Relaxed structures: F-43m BeS(110) on P21/c TaON(100)

3 cells of BeS(110) on 2 of TaON(100), with [001] along [010]; the film is strained by +3.4% and +0.3% in the plane and −0.9% along its normal. The learned potential PET-MAD placed the film on the substrate, for up to three pairs of terminations. DFT then relaxed up to 6 Å on each side of the interface, with the rest of the substrate held and the rest of the film rigid, and the same atoms of each slab alone.

The interface (33 Be, 32 N, 32 O, 33 S and 32 Ta atoms), relaxed in r2SCAN+rVV10:
162
Lattice="5.0313 0 0 0 10.3478 0 0 0 50.4" pbc="T T F"
O 1.169 0.209 6.579
O 1.349 2.797 6.579
O 1.169 5.383 6.579
O 1.349 7.971 6.579
Ta 2.157 1.402 7.721
Ta 0.357 3.987 7.724
Ta 2.157 6.575 7.721
Ta 0.357 9.161 7.724
N 3.767 0.172 8.312
N 3.779 2.757 8.314
N 3.767 5.346 8.312
N 3.779 7.931 8.314
N 1.295 0.059 9.066
N 1.22 2.645 9.067
N 1.295 5.233 9.066
N 1.22 7.819 9.067
Ta 4.754 1.399 9.681
Ta 2.793 3.986 9.679
Ta 4.754 6.573 9.681
Ta 2.793 9.16 9.679
O 3.395 2.288 10.807
O 4.152 4.875 10.806
O 3.395 7.462 10.807
O 4.152 10.049 10.806
O 0.858 1.373 11.459
O 1.659 3.96 11.458
O 0.858 6.547 11.459
O 1.659 9.134 11.458
Ta 2.291 2.242 12.563
Ta 0.225 4.829 12.563
Ta 2.291 7.416 12.563
Ta 0.225 10.003 12.563
N 3.742 0.995 13.294
N 3.805 3.582 13.294
N 3.742 6.169 13.294
N 3.805 8.756 13.294
N 1.29 0.886 13.854
N 1.226 3.473 13.854
N 1.29 6.06 13.854
N 1.226 8.647 13.854
Ta 4.807 2.226 14.585
Ta 2.74 4.813 14.585
Ta 4.807 7.4 14.585
Ta 2.74 9.987 14.585
O 4.168 0.496 15.709
O 3.379 3.083 15.709
O 4.168 5.67 15.709
O 3.379 8.257 15.709
O 0.864 2.208 16.327
O 1.652 4.795 16.327
O 0.864 7.382 16.327
O 1.652 9.969 16.327
Ta 0.225 0.478 17.451
Ta 2.291 3.065 17.451
Ta 0.225 5.652 17.451
Ta 2.291 8.239 17.451
N 3.742 1.818 18.182
N 3.805 4.405 18.182
N 3.742 6.992 18.182
N 3.805 9.579 18.182
N 1.29 1.709 18.742
N 1.226 4.296 18.742
N 1.29 6.883 18.742
N 1.226 9.47 18.742
Ta 2.74 0.463 19.473
Ta 4.807 3.049 19.473
Ta 2.74 5.636 19.473
Ta 4.807 8.223 19.473
O 4.178 1.299 20.586
O 3.373 3.917 20.57
O 4.16 6.511 20.606
O 3.39 9.08 20.618
O 1.66 0.421 21.239
O 0.867 3.016 21.179
O 1.63 5.619 21.207
O 0.879 8.199 21.256
Ta 0.251 1.262 22.33
Ta 2.266 3.9 22.279
Ta 0.232 6.501 22.362
Ta 2.278 9.054 22.406
N 3.748 2.646 22.91
N 3.791 5.239 23.006
N 3.815 0.043 23.088
N 3.751 7.817 23.126
N 1.308 2.542 23.564
N 1.236 5.111 23.634
N 1.258 7.693 23.739
N 1.232 10.291 23.713
Ta 4.765 3.838 24.22
Ta 2.826 1.401 24.32
Ta 2.749 6.413 24.358
Ta 4.75 9.094 24.472
O 4.163 2.337 25.314
O 3.606 4.797 25.463
O 3.694 7.592 25.614
O 3.581 10.241 25.569
S 1.739 2.261 26.691
Be 2.847 4.212 26.765
S 1.492 5.838 26.761
S 1.299 9.142 26.78
Be 2.788 0.312 26.893
Be 2.762 7.564 26.915
Be 0.307 2.268 28.347
S 4.112 4.029 28.438
S 4.06 0.554 28.516
Be 0.234 5.792 28.48
Be 0.211 9.176 28.544
S 4.006 7.484 28.577
S 1.529 2.3 30.131
Be 2.806 4.011 30.144
Be 2.779 0.589 30.189
S 1.531 5.738 30.169
Be 2.75 7.465 30.228
S 1.534 9.201 30.193
S 4.049 0.572 31.876
Be 0.27 2.296 31.876
S 4.049 4.022 31.876
Be 0.27 5.746 31.876
S 4.049 7.471 31.876
Be 0.27 9.195 31.876
Be 2.786 0.572 33.581
S 1.534 2.297 33.581
Be 2.786 4.021 33.581
S 1.534 5.746 33.581
Be 2.786 7.47 33.581
S 1.534 9.195 33.581
S 4.049 0.572 35.285
Be 0.27 2.296 35.285
S 4.049 4.022 35.285
Be 0.27 5.746 35.285
S 4.049 7.471 35.285
Be 0.27 9.195 35.285
Be 2.786 0.572 36.989
S 1.534 2.297 36.989
Be 2.786 4.021 36.989
S 1.534 5.746 36.989
Be 2.786 7.47 36.989
S 1.534 9.195 36.989
S 4.049 0.572 38.693
Be 0.27 2.296 38.693
S 4.049 4.022 38.693
Be 0.27 5.746 38.693
S 4.049 7.471 38.693
Be 0.27 9.195 38.693
Be 2.78 0.571 40.37
S 1.527 2.296 40.395
Be 2.78 4.02 40.37
S 1.527 5.745 40.395
Be 2.78 7.469 40.37
S 1.527 9.194 40.395
S 4.052 0.571 42.088
Be 0.266 2.295 42.13
S 4.052 4.02 42.088
Be 0.266 5.745 42.13
S 4.052 7.469 42.088
Be 0.266 9.194 42.13
Be 2.438 0.569 43.359
Be 2.438 4.018 43.359
Be 2.438 7.468 43.359
S 1.488 2.293 43.84
S 1.488 5.742 43.84
S 1.488 9.191 43.84

The strained slab of F-43m BeS(110) alone (33 Be and 33 S atoms), relaxed in r2SCAN+rVV10:
66
Lattice="5.0313 0 0 0 10.3478 0 0 0 30.24" pbc="T T F"
S 1.536 2.288 6.557
S 1.536 5.738 6.557
S 1.536 9.187 6.556
Be 2.495 0.563 7.016
Be 2.494 4.013 7.016
Be 2.495 7.462 7.016
S 4.089 0.564 8.306
Be 0.305 2.288 8.255
S 4.089 4.013 8.306
Be 0.305 5.738 8.256
S 4.09 7.463 8.306
Be 0.305 9.187 8.255
Be 2.818 0.564 10.029
S 1.559 2.289 10.01
Be 2.818 4.014 10.029
S 1.558 5.739 10.01
Be 2.818 7.463 10.029
S 1.559 9.188 10.009
S 4.085 0.566 11.712
Be 0.306 2.289 11.712
S 4.085 4.015 11.712
Be 0.306 5.739 11.712
S 4.085 7.464 11.712
Be 0.306 9.188 11.712
Be 2.822 0.565 13.416
S 1.57 2.29 13.416
Be 2.822 4.014 13.416
S 1.57 5.739 13.416
Be 2.822 7.463 13.416
S 1.57 9.189 13.416
S 4.085 0.566 15.12
Be 0.306 2.289 15.12
S 4.085 4.015 15.12
Be 0.306 5.739 15.12
S 4.085 7.464 15.12
Be 0.306 9.188 15.12
Be 2.822 0.565 16.825
S 1.57 2.29 16.825
Be 2.822 4.014 16.825
S 1.57 5.739 16.825
Be 2.822 7.463 16.825
S 1.57 9.189 16.825
S 4.085 0.566 18.529
Be 0.306 2.289 18.529
S 4.085 4.015 18.529
Be 0.306 5.739 18.529
S 4.085 7.464 18.529
Be 0.306 9.188 18.529
Be 2.816 0.564 20.205
S 1.563 2.289 20.231
Be 2.816 4.013 20.205
S 1.563 5.738 20.231
Be 2.816 7.463 20.205
S 1.563 9.187 20.231
S 4.088 0.564 21.924
S 4.088 4.013 21.924
S 4.088 7.463 21.924
Be 0.302 2.288 21.966
Be 0.302 5.738 21.966
Be 0.302 9.187 21.966
Be 2.474 0.562 23.195
Be 2.474 4.011 23.195
Be 2.474 7.461 23.195
S 1.524 2.286 23.675
S 1.524 5.735 23.675
S 1.524 9.185 23.675
